Relaxed structures from a DFT study of a Si dangling bond (backed by three C) near the interface of SiO2 on the polar faces of 4H-SiC

They can include metastable forms and reference structures, such as a clean host or a free molecule. Learned potentials proposed many of the starting structures, and made any amorphous part.

A reaction's end (C91H9O64Si120, net moment 1 μB), relaxed in r2SCAN:
284
Lattice="11.0972 0 0 -0.4268 11.089 0 -0.8096 0.6209 25.9901" pbc="T T T"
C 4.056 4.642 0.496
C 4.927 1.641 0.635
C 3.165 7.633 0.616
C 10.845 0.119 0.75
C 7.955 1.049 0.723
C 1.88 2.39 0.746
C 0.966 5.309 0.714
C 6.152 6.871 0.689
C 8.271 9.034 0.69
C 2.312 10.568 0.744
C 10.007 3.059 0.772
C 7.027 3.897 0.765
C 9.177 6.074 0.802
C 0.177 8.297 0.789
C 5.297 9.823 0.77
Si 3.62 2.905 1.221
Si 2.748 5.861 1.158
Si 6.59 2.182 1.335
Si 5.733 5.138 1.283
Si 7.848 7.329 1.339
Si 4.871 8.093 1.32
Si 1.889 8.826 1.329
Si 7.027 10.329 1.256
Si 4.027 11.05 1.348
Si 1.453 0.669 1.365
Si 0.599 3.586 1.369
Si 8.731 4.325 1.377
Si -0.231 6.593 1.421
Si 9.977 9.507 1.364
Si 9.627 1.372 1.48
C 2.744 5.851 3.114
C 1.462 0.676 3.247
C 6.587 2.159 3.223
C 3.613 2.906 3.151
C 0.612 3.617 3.249
C 5.722 5.119 3.184
C 7.869 7.327 3.222
C 4.871 8.079 3.205
C 1.898 8.813 3.219
C 9.993 9.529 3.246
C 7.027 10.319 3.178
C 4.028 11.044 3.228
C 9.595 1.395 3.316
C 8.729 4.364 3.25
C -0.228 6.579 3.276
Si 6.164 0.436 3.848
Si 3.178 1.186 3.845
Si 5.303 3.394 3.83
Si 2.334 4.133 3.809
Si 7.431 5.602 3.843
Si 4.441 6.349 3.812
Si 1.49 7.08 3.839
Si 6.584 8.579 3.824
Si 0.203 1.903 3.907
Si 8.291 2.64 3.877
Si 10.438 4.851 3.879
Si 9.575 7.812 3.876
Si 3.599 9.315 3.852
Si 0.612 10.034 3.867
Si 8.719 10.759 3.885
C 6.162 0.425 5.742
C 3.176 1.181 5.749
C 5.305 3.389 5.733
C 2.335 4.134 5.723
C 7.434 5.603 5.735
C 4.446 6.351 5.718
C 1.486 7.082 5.736
C 6.582 8.574 5.725
C 3.6 9.312 5.748
C 0.193 1.905 5.783
C 8.289 2.639 5.758
C 10.435 4.857 5.758
C 9.577 7.815 5.759
C 0.614 10.038 5.763
C 8.716 10.763 5.767
Si 1.474 0.677 6.394
Si 9.571 1.404 6.376
Si 6.577 2.146 6.368
Si 3.605 2.902 6.378
Si 0.632 3.637 6.372
Si 8.719 4.369 6.362
Si 5.721 5.119 6.352
Si 2.755 5.853 6.373
Si -0.224 6.587 6.362
Si 7.856 7.336 6.352
Si 4.876 8.076 6.361
Si 1.9 8.807 6.38
Si 10.002 9.541 6.388
Si 7.007 10.286 6.385
Si 4.029 11.035 6.381
C 9.569 1.402 8.249
C 8.722 4.367 8.24
C 5.716 5.121 8.237
C -0.221 6.592 8.239
C 7.852 7.343 8.228
C 1.471 0.681 8.284
C 6.573 2.137 8.252
C 3.605 2.897 8.28
C 0.636 3.639 8.252
C 2.75 5.853 8.272
C 4.877 8.074 8.258
C 1.899 8.808 8.271
C 10.002 9.547 8.272
C 7.005 10.29 8.278
C 4.026 11.031 8.279
Si 10.031 3.118 8.846
Si 6.983 3.868 8.832
Si 9.151 6.124 8.817
Si 7.866 0.928 8.908
Si 4.874 1.662 8.934
Si 1.901 2.412 8.92
Si 4.022 4.621 8.917
Si 1.045 5.357 8.905
Si 6.154 6.841 8.881
Si 3.179 7.576 8.912
Si 0.189 8.313 8.892
Si 8.287 9.057 8.895
Si 5.3 9.794 8.916
Si 2.323 10.534 8.911
Si -0.672 11.278 8.901
C 10.042 3.107 10.709
C 6.972 3.858 10.683
C 9.147 6.129 10.665
C 7.871 0.931 10.819
C 1.898 2.422 10.828
C 4.022 4.625 10.831
C 1.041 5.355 10.817
C 6.154 6.84 10.778
C 3.182 7.579 10.822
C 0.184 8.308 10.782
C 8.286 9.056 10.791
C 5.3 9.792 10.824
C 2.318 10.535 10.801
C -0.676 11.287 10.793
C 4.87 1.661 10.864
Si 8.72 4.365 11.1
Si 1.464 0.688 11.409
Si 6.598 2.171 11.446
Si 5.759 5.104 11.39
Si -0.272 6.573 11.382
Si 7.867 7.309 11.38
Si 1.886 8.811 11.418
Si 10.004 9.556 11.388
Si 7.011 10.29 11.439
Si 9.579 1.438 11.45
Si 3.591 2.913 11.502
Si 0.595 3.635 11.46
Si 2.746 5.862 11.47
Si 4.892 8.067 11.466
Si 4.013 11.007 11.481
C 8.726 4.349 12.825
C 1.468 0.691 13.266
C 5.801 5.089 13.269
C -0.309 6.548 13.274
C 7.88 7.281 13.279
C 1.865 8.803 13.294
C 10.005 9.573 13.26
C 7.011 10.289 13.33
C 9.577 1.465 13.433
C 6.615 2.18 13.374
C 0.557 3.641 13.42
C 2.75 5.889 13.398
C 4.91 8.057 13.412
C 4.011 10.985 13.405
C 3.575 2.933 13.465
Si 7.621 5.447 13.8
Si 9.57 7.83 13.815
Si 8.345 2.89 13.884
Si 10.183 4.807 13.85
Si 4.54 6.302 13.944
Si 1.369 7.098 13.909
Si 0.611 10.059 13.885
Si 8.72 10.791 13.928
Si 6.16 0.436 13.97
Si 3.158 1.157 13.964
Si 0.219 1.887 14.001
Si 5.347 3.414 13.955
Si 6.649 8.537 13.966
Si 3.546 9.214 14.04
Si 2.239 4.208 14.066
C 8.709 4.424 15.15
O 1.083 7.212 15.513
O 9.533 7.953 15.464
O 0.657 10.229 15.532
O 6.06 0.446 15.589
O 2.958 1.032 15.596
O 5.561 3.601 15.581
O 4.789 6.124 15.57
O 6.991 8.57 15.601
O 3.34 8.908 15.649
O 8.734 10.53 15.563
O 0.431 1.674 15.662
O 2.023 4.471 15.685
H 0.192 7.482 15.787
Si 8.482 9.024 16.133
Si 1.533 0.555 16.227
H 8.688 4.465 16.236
Si 5.2 4.865 16.526
Si 6.244 0.776 17.148
H 10.412 1.761 17.102
Si 2.455 5.083 17.136
Si 3.104 8.22 17.122
O 7.461 1.828 17.295
O 2.666 6.669 17.289
O 3.913 4.423 17.399
O 6.28 5.265 17.656
O 8.8 8.958 17.69
O 4.905 1.461 17.767
O 4.577 8.287 17.773
O 1.241 11.501 17.824
O 6.16 10.453 17.881
O 10.019 1.527 17.955
O 2.066 9.077 18.035
O 1.522 4.528 18.337
Si 8.614 2.167 18.379
O 8.745 3.786 18.515
Si 5.631 9.114 18.637
O 8.967 6.484 18.685
Si 8.42 7.993 18.93
Si 1.498 10.308 18.924
O 6.812 8.079 19.021
H 0.469 7.115 19.109
Si 4.572 2.217 19.169
O 3.005 2.575 19.33
Si 5.891 5.041 19.255
O 5.503 3.487 19.448
Si 8.715 5.086 19.481
Si 1.888 3.678 19.679
H 4.836 5.942 19.709
O 0.084 10.035 19.651
O 8.152 1.465 19.765
O 4.938 9.58 20.006
O 7.24 5.249 20.129
O 2.548 10.633 20.136
O 0.527 2.981 20.219
O 4.989 1.165 20.314
O 9.072 8.594 20.266
O 9.811 4.877 20.644
Si 4.086 10.761 20.675
Si -0.992 9.708 20.81
O 2.429 4.646 20.894
Si 8.66 1.172 21.267
Si -0.522 3.604 21.302
O 9.254 10.998 21.294
O 9.504 2.486 21.727
O 1.049 6.705 21.757
O -0.224 9.044 22.074
O 7.345 0.926 22.201
Si 1.643 5.253 22.182
O 4.508 10.664 22.238
O 0.399 4.226 22.507
Si 0.191 7.65 22.753
Si 5.617 11.528 23.065
O 9.957 6.813 23.193
O 2.522 5.523 23.515
O 5.219 1.582 23.823
O 1.134 7.926 24.047
O 8.826 4.472 24.088
O 4.105 3.711 24.215
O 9.761 2.043 24.308
O 5.077 5.999 24.303
O 3.93 8.19 24.259
O 6.672 8.257 24.267
O 2.382 10.124 24.324
O 8.706 10.384 24.322
O 6.158 10.667 24.309
O -0.005 11.249 24.32
O 2.618 1.592 24.354
Si 9.583 5.889 24.46
Si 3.676 5.186 24.603
Si 4.071 2.214 24.74
Si 5.316 7.523 24.81
Si 2.436 8.569 24.758
Si 7.313 9.679 24.827
Si 1.494 11.328 24.891
Si 9.628 11.636 24.875
Si 8.792 3.133 25.034
O 7.44 2.152 25.314
O -0.101 5.674 25.274
O 8.541 6.776 25.343
H 0.989 3.022 25.64
H 6.248 4.506 25.661
H -0.652 8.871 25.684
H 4.454 10.454 25.668

A reaction's end (C91H9O64Si120, net moment 1 μB), relaxed in r2SCAN:
284
Lattice="11.0972 0 0 -0.4268 11.089 0 -0.8096 0.6209 25.9901" pbc="T T T"
C 4.068 4.651 0.509
C 4.938 1.65 0.649
C 3.177 7.641 0.629
C 7.967 1.057 0.738
C 0.979 5.317 0.73
C 6.164 6.879 0.702
C 8.282 9.044 0.702
C 10.857 0.127 0.765
C 1.892 2.398 0.761
C 10.02 3.068 0.787
C 7.039 3.906 0.779
C 9.19 6.083 0.816
C 0.189 8.305 0.804
C 5.31 9.832 0.785
C 2.324 10.576 0.759
Si 3.632 2.914 1.237
Si 2.76 5.869 1.173
Si 6.602 2.191 1.35
Si 5.745 5.146 1.297
Si 4.884 8.101 1.335
Si 1.902 8.834 1.345
Si 7.04 10.337 1.273
Si 1.466 0.677 1.381
Si 0.612 3.595 1.385
Si 8.744 4.334 1.392
Si -0.219 6.601 1.437
Si 7.86 7.338 1.354
Si 9.989 9.515 1.379
Si 4.04 11.059 1.364
Si 9.639 1.381 1.497
C 2.757 5.859 3.129
C 6.601 2.167 3.238
C 3.626 2.914 3.165
C 5.735 5.128 3.198
C 7.883 7.335 3.237
C 4.885 8.088 3.22
C 1.912 8.821 3.234
C 7.041 10.328 3.194
C 4.041 11.052 3.243
C 1.475 0.684 3.262
C 9.609 1.404 3.332
C 0.625 3.625 3.264
C 8.742 4.372 3.265
C -0.215 6.588 3.291
C 10.007 9.537 3.261
Si 5.316 3.403 3.846
Si 2.347 4.142 3.824
Si 4.455 6.357 3.827
Si 6.598 8.587 3.84
Si 6.178 0.445 3.864
Si 3.191 1.194 3.859
Si 0.217 1.912 3.924
Si 8.305 2.649 3.893
Si 10.452 4.86 3.896
Si 7.445 5.61 3.858
Si 1.503 7.088 3.855
Si 9.589 7.82 3.893
Si 3.613 9.322 3.868
Si 0.625 10.042 3.883
Si 8.733 10.767 3.902
C 5.32 3.397 5.747
C 2.35 4.142 5.738
C 4.461 6.359 5.733
C 6.597 8.582 5.742
C 6.177 0.433 5.758
C 3.191 1.189 5.762
C 0.208 1.914 5.799
C 8.305 2.649 5.775
C 10.45 4.866 5.775
C 7.45 5.612 5.751
C 1.5 7.09 5.752
C 9.592 7.824 5.776
C 3.614 9.319 5.764
C 0.628 10.046 5.779
C 8.732 10.771 5.784
Si 1.488 0.685 6.41
Si 9.586 1.412 6.394
Si 6.593 2.155 6.383
Si 3.619 2.909 6.391
Si 0.647 3.646 6.388
Si 8.735 4.378 6.381
Si 5.737 5.128 6.367
Si 2.769 5.861 6.389
Si -0.209 6.595 6.38
Si 7.872 7.344 6.371
Si 4.892 8.083 6.377
Si 1.914 8.814 6.397
Si 10.018 9.548 6.407
Si 7.023 10.294 6.402
Si 4.044 11.042 6.395
C 7.871 7.351 8.249
C 1.485 0.688 8.3
C 9.584 1.41 8.268
C 6.59 2.147 8.266
C 3.62 2.903 8.289
C 0.651 3.647 8.268
C 8.739 4.377 8.259
C 5.736 5.13 8.251
C 2.766 5.86 8.288
C -0.205 6.601 8.258
C 4.894 8.082 8.274
C 1.913 8.815 8.289
C 10.019 9.553 8.293
C 7.023 10.299 8.295
C 4.042 11.038 8.291
Si 9.171 6.133 8.844
Si 7.881 0.938 8.927
Si 4.891 1.67 8.943
Si 1.916 2.42 8.934
Si 10.046 3.126 8.864
Si 7.002 3.877 8.85
Si 4.042 4.626 8.923
Si 1.059 5.365 8.925
Si 6.173 6.849 8.9
Si 3.196 7.585 8.927
Si 0.205 8.318 8.918
Si 8.304 9.064 8.917
Si 5.317 9.803 8.929
Si 2.338 10.542 8.925
Si -0.657 11.284 8.921
C 10.058 3.114 10.726
C 6.995 3.869 10.703
C 9.173 6.141 10.695
C 7.883 0.944 10.84
C 1.911 2.428 10.841
C 4.047 4.625 10.826
C 1.058 5.362 10.838
C 6.175 6.849 10.8
C 3.201 7.587 10.834
C 0.201 8.313 10.813
C 8.303 9.064 10.814
C 5.317 9.804 10.834
C 2.334 10.543 10.814
C -0.663 11.292 10.814
C 4.889 1.669 10.867
Si 8.743 4.375 11.126
Si 1.478 0.694 11.424
Si 5.776 5.109 11.404
Si -0.244 6.58 11.433
Si 7.891 7.317 11.41
Si 1.905 8.815 11.438
Si 10.02 9.561 11.418
Si 9.592 1.446 11.469
Si 6.608 2.187 11.466
Si 3.61 2.916 11.501
Si 0.607 3.641 11.478
Si 2.774 5.86 11.465
Si 4.909 8.082 11.475
Si 7.026 10.3 11.456
Si 4.03 11.021 11.484
C 8.756 4.362 12.85
C 1.479 0.694 13.282
C 5.819 5.098 13.285
C 7.909 7.288 13.313
C 1.893 8.821 13.319
C 10.023 9.576 13.293
C 7.027 10.301 13.347
C 9.586 1.472 13.449
C 6.615 2.203 13.405
C 3.591 2.928 13.447
C 0.57 3.646 13.437
C 2.807 5.861 13.363
C -0.273 6.55 13.354
C 4.926 8.081 13.415
C 4.029 11.008 13.404
Si 7.633 5.448 13.817
Si 8.349 2.897 13.895
Si 10.197 4.809 13.915
Si 4.566 6.324 13.934
Si 1.46 7.08 13.914
Si 9.604 7.835 13.875
Si 0.627 10.064 13.911
Si 6.173 0.453 13.977
Si 3.168 1.167 13.969
Si 0.229 1.894 14.011
Si 5.334 3.439 13.991
Si 2.273 4.192 14.044
Si 6.667 8.547 13.981
Si 3.574 9.256 14.041
Si 8.734 10.8 13.95
C 8.677 4.399 15.167
O 9.552 7.971 15.521
O 6.06 0.458 15.594
O 2.962 1.053 15.603
O 5.413 3.671 15.63
O 4.813 6.233 15.56
O 6.995 8.586 15.619
O 0.677 10.232 15.559
O 8.74 10.545 15.588
O 0.426 1.675 15.675
O 2.129 4.391 15.663
O 3.364 9.052 15.668
Si 1.54 0.571 16.239
Si 8.482 9.04 16.159
H 8.613 4.422 16.251
O 0.008 5.716 16.495
H -0.327 6.627 16.47
Si 5.115 4.979 16.554
O 2.373 6.842 16.931
H 10.377 1.728 17.083
Si 2.281 5.218 17.062
H -0.568 5.254 17.115
Si 3.069 8.296 17.086
Si 6.208 0.764 17.158
O 7.428 1.81 17.337
O 3.809 4.762 17.474
O 6.249 5.301 17.665
O 8.756 8.973 17.727
O 1.652 0.444 17.842
O 4.866 1.46 17.757
O 4.516 8.181 17.796
O 6.069 10.415 17.869
O 10 1.545 17.956
O 2.088 9.133 18.074
Si 8.597 2.179 18.391
O 1.481 4.64 18.362
O 8.744 3.808 18.515
Si 5.554 9.077 18.638
O 8.938 6.494 18.714
Si 8.372 8.005 18.961
Si 1.473 10.348 18.95
Si 4.535 2.232 19.149
O 6.761 8.081 19.053
O 2.975 2.625 19.269
Si 5.85 5.063 19.256
O 5.463 3.504 19.407
Si 8.678 5.09 19.512
O 0.052 10.027 19.645
Si 1.885 3.743 19.658
O 8.153 1.498 19.791
H 4.823 5.964 19.762
O 4.833 9.574 19.981
O 7.202 5.237 20.144
O 0.525 3.038 20.201
O 2.489 10.688 20.189
O 4.949 1.186 20.303
O 9.036 8.6 20.294
O 9.777 4.888 20.67
Si 4.046 10.785 20.682
Si 10.085 9.71 20.821
O 2.446 4.67 20.896
Si 8.668 1.192 21.288
Si -0.515 3.627 21.308
O 9.245 11.006 21.305
O 9.533 2.491 21.743
O 1.057 6.723 21.757
O -0.229 9.049 22.076
O 7.349 0.954 22.217
Si 1.659 5.273 22.186
O 4.522 10.684 22.229
O 0.412 4.248 22.507
Si 0.199 7.661 22.761
Si 5.623 11.541 23.074
O 9.971 6.819 23.207
O 2.536 5.539 23.52
O 5.222 1.588 23.838
O 1.147 7.942 24.05
O 8.842 4.479 24.102
O 4.11 3.719 24.226
O 9.775 2.052 24.324
O 5.088 6.007 24.316
O 3.943 8.199 24.272
O 6.685 8.263 24.282
O 2.397 10.136 24.338
O 8.713 10.396 24.334
O 6.164 10.669 24.309
O 0.005 11.252 24.335
O 2.623 1.603 24.371
Si 9.598 5.897 24.475
Si 3.685 5.196 24.614
Si 4.077 2.224 24.756
Si 5.328 7.53 24.825
Si 2.449 8.58 24.77
Si 7.322 9.689 24.839
Si 1.505 11.337 24.908
Si 9.639 11.644 24.891
Si 8.806 3.141 25.05
O 7.453 2.159 25.328
O -0.085 5.685 25.288
O 8.555 6.782 25.357
H 1.001 3.03 25.656
H 6.262 4.515 25.675
H -0.64 8.879 25.699
H 4.468 10.464 25.682

A reaction's end (C91H9O64Si120, net moment 1 μB), relaxed in r2SCAN:
284
Lattice="11.0972 0 0 -0.4268 11.089 0 -0.8096 0.6209 25.9901" pbc="T T T"
C 4.066 4.654 0.503
C 4.938 1.653 0.648
C 3.177 7.645 0.627
C 7.966 1.061 0.736
C 0.977 5.321 0.728
C 6.164 6.882 0.699
C 8.281 9.046 0.703
C 10.856 0.131 0.764
C 1.891 2.402 0.759
C 10.018 3.072 0.786
C 7.039 3.909 0.777
C 9.189 6.086 0.816
C 0.189 8.309 0.802
C 5.309 9.835 0.784
C 2.323 10.58 0.758
Si 3.632 2.918 1.233
Si 2.76 5.873 1.169
Si 6.602 2.195 1.348
Si 5.744 5.149 1.292
Si 4.884 8.104 1.332
Si 1.902 8.838 1.341
Si 7.039 10.341 1.27
Si 1.465 0.681 1.378
Si 0.611 3.599 1.382
Si 8.743 4.337 1.391
Si -0.22 6.605 1.435
Si 7.859 7.34 1.352
Si 9.988 9.519 1.377
Si 4.04 11.062 1.362
Si 9.638 1.385 1.494
C 2.758 5.863 3.127
C 6.601 2.172 3.237
C 3.627 2.919 3.163
C 5.736 5.131 3.195
C 7.882 7.339 3.236
C 4.886 8.091 3.217
C 1.912 8.825 3.23
C 7.04 10.332 3.193
C 4.042 11.057 3.242
C 1.474 0.689 3.259
C 9.607 1.409 3.33
C 0.624 3.63 3.262
C 8.742 4.377 3.265
C -0.215 6.592 3.289
C 10.005 9.542 3.259
Si 5.318 3.408 3.844
Si 2.346 4.146 3.821
Si 4.457 6.36 3.825
Si 6.599 8.591 3.839
Si 6.179 0.451 3.864
Si 3.191 1.199 3.855
Si 0.216 1.916 3.92
Si 8.305 2.654 3.893
Si 10.451 4.865 3.893
Si 7.445 5.615 3.858
Si 1.503 7.092 3.85
Si 9.588 7.825 3.89
Si 3.615 9.327 3.863
Si 0.625 10.046 3.877
Si 8.732 10.773 3.9
C 5.322 3.403 5.747
C 2.348 4.146 5.735
C 4.465 6.362 5.733
C 1.5 7.094 5.748
C 6.6 8.587 5.741
C 6.18 0.442 5.76
C 3.191 1.193 5.758
C 0.207 1.919 5.795
C 8.305 2.655 5.776
C 10.448 4.872 5.773
C 7.45 5.617 5.753
C 9.591 7.83 5.773
C 3.618 9.325 5.757
C 0.628 10.05 5.771
C 8.731 10.781 5.782
Si 1.488 0.688 6.4
Si 9.587 1.422 6.396
Si 6.596 2.165 6.39
Si 3.621 2.915 6.383
Si 0.643 3.65 6.386
Si 8.735 4.383 6.383
Si 5.741 5.13 6.373
Si 2.771 5.866 6.38
Si -0.212 6.601 6.377
Si 7.874 7.348 6.372
Si 4.894 8.088 6.374
Si 1.917 8.82 6.385
Si 10.015 9.557 6.399
Si 7.024 10.301 6.402
Si 4.046 11.048 6.389
C 1.484 0.69 8.287
C 9.585 1.424 8.273
C 6.595 2.159 8.281
C 3.623 2.91 8.279
C 0.646 3.65 8.267
C 8.741 4.383 8.263
C 5.742 5.129 8.265
C 2.771 5.867 8.275
C -0.21 6.608 8.257
C 7.872 7.352 8.252
C 4.897 8.087 8.27
C 1.92 8.823 8.272
C 10.014 9.565 8.283
C 7.024 10.303 8.296
C 4.045 11.044 8.285
Si 7.884 0.941 8.93
Si 4.891 1.676 8.938
Si 1.92 2.42 8.911
Si 10.037 3.141 8.883
Si 7.021 3.888 8.882
Si 4.04 4.632 8.919
Si 1.067 5.372 8.904
Si 9.165 6.128 8.853
Si 6.172 6.855 8.901
Si 3.198 7.591 8.916
Si 0.209 8.338 8.89
Si 8.303 9.066 8.915
Si 5.318 9.808 8.928
Si 2.341 10.549 8.912
Si -0.659 11.295 8.914
C 9.167 6.134 10.713
C 7.887 0.943 10.841
C 1.922 2.422 10.802
C 10.052 3.135 10.762
C 7.027 3.883 10.755
C 4.039 4.633 10.825
C 1.068 5.372 10.805
C 6.17 6.851 10.799
C 3.202 7.596 10.824
C 0.209 8.346 10.767
C 8.301 9.06 10.816
C 5.318 9.807 10.836
C 2.337 10.555 10.8
C -0.667 11.307 10.81
C 4.887 1.674 10.859
Si 8.767 4.393 11.262
Si 1.478 0.702 11.408
Si 0.642 3.641 11.435
Si 5.766 5.115 11.404
Si -0.232 6.615 11.351
Si 7.88 7.312 11.419
Si 1.91 8.835 11.415
Si 10.02 9.572 11.399
Si 9.588 1.456 11.483
Si 6.605 2.178 11.459
Si 3.603 2.918 11.485
Si 2.769 5.876 11.462
Si 4.909 8.083 11.479
Si 7.027 10.3 11.459
Si 4.03 11.023 11.484
C 8.816 4.396 13.042
C -0.236 6.63 13.208
C 1.473 0.705 13.265
C 5.78 5.091 13.27
C 7.883 7.27 13.328
C 1.896 8.84 13.289
C 10.017 9.581 13.271
C 6.596 2.183 13.366
C 3.579 2.93 13.429
C 0.653 3.634 13.351
C 2.771 5.907 13.386
C 4.925 8.073 13.426
C 7.025 10.3 13.351
C 4.022 11 13.409
C 9.574 1.485 13.481
Si 10.44 4.898 13.789
Si 9.589 7.832 13.821
Si 5.313 3.412 13.947
Si 7.544 5.429 13.895
Si 4.542 6.318 13.948
Si 1.414 7.144 13.885
Si 0.624 10.076 13.888
Si 6.163 0.446 13.977
Si 3.163 1.168 13.959
Si 0.235 1.913 14.001
Si 8.276 2.87 13.957
Si 2.288 4.214 14.046
Si 6.662 8.549 13.99
Si 8.736 10.798 13.952
Si 3.565 9.236 14.051
C 8.004 4.187 15.382
O 1.106 7.251 15.482
O 9.555 7.945 15.473
O 0.667 10.256 15.534
O 6.063 0.461 15.597
O 2.97 1.052 15.593
O 5.339 3.575 15.584
O 4.762 6.14 15.579
O 7.005 8.576 15.624
O 8.756 10.523 15.583
O 0.453 1.711 15.663
O 2.049 4.476 15.666
H 9.007 4.516 15.69
O 3.349 8.921 15.66
H 0.204 7.47 15.764
Si 8.502 9.016 16.148
Si 1.544 0.581 16.229
H 7.459 3.981 16.284
Si 5.117 4.868 16.538
H 10.406 1.778 17.105
Si 2.401 5.095 17.138
Si 3.08 8.222 17.127
Si 6.217 0.764 17.165
O 7.431 1.812 17.34
O 2.602 6.682 17.298
O 3.857 4.466 17.462
O 6.22 5.249 17.658
O 8.809 8.948 17.706
O 1.669 0.428 17.828
O 4.875 1.448 17.779
O 4.548 8.259 17.798
O 10.004 1.518 17.946
O 6.125 10.433 17.881
O 2.046 9.087 18.035
O 1.456 4.518 18.323
Si 8.607 2.159 18.395
O 8.737 3.779 18.518
Si 5.609 9.096 18.647
O 8.967 6.482 18.703
Si 8.414 7.989 18.946
Si 1.485 10.318 18.926
O 6.804 8.075 19.026
Si 4.539 2.211 19.178
O 2.971 2.572 19.325
Si 5.856 5.033 19.263
O 5.471 3.479 19.46
Si 8.699 5.078 19.485
O 0.069 10.041 19.649
Si 1.853 3.677 19.667
H 4.817 5.94 19.739
O 8.162 1.458 19.785
O 4.924 9.573 20.017
O 7.218 5.24 20.118
O 2.534 10.627 20.146
O 0.5 2.979 20.226
O 4.962 1.163 20.326
O 9.065 8.595 20.281
O 9.783 4.871 20.66
Si 4.072 10.755 20.686
Si -0.995 9.71 20.819
O 2.406 4.65 20.874
Si 8.661 1.169 21.289
Si -0.537 3.606 21.317
O 9.255 10.996 21.316
O 9.497 2.484 21.755
O 1.05 6.711 21.755
O -0.213 9.049 22.076
O 7.339 0.921 22.211
Si 1.641 5.256 22.176
O 4.503 10.662 22.248
O 0.395 4.234 22.51
Si 0.203 7.657 22.759
Si 5.613 11.524 23.075
O 9.97 6.824 23.207
O 2.533 5.517 23.503
O 5.22 1.582 23.834
O 1.154 7.932 24.048
O 8.837 4.484 24.102
O 4.124 3.72 24.228
O 9.776 2.058 24.326
O 5.083 6.012 24.309
O 3.944 8.206 24.271
O 6.686 8.264 24.28
O 2.39 10.137 24.336
O 8.71 10.401 24.335
O 6.159 10.668 24.32
O 0.003 11.258 24.335
O 2.623 1.608 24.37
Si 9.596 5.901 24.474
Si 3.683 5.195 24.604
Si 4.08 2.223 24.753
Si 5.328 7.534 24.821
Si 2.449 8.582 24.767
Si 7.321 9.69 24.84
Si 1.503 11.341 24.905
Si 9.637 11.649 24.89
Si 8.803 3.146 25.048
O 7.451 2.163 25.327
O -0.087 5.686 25.287
O 8.555 6.787 25.357
H 1 3.035 25.654
H 6.261 4.517 25.673
H -0.642 8.883 25.697
H 4.467 10.467 25.682
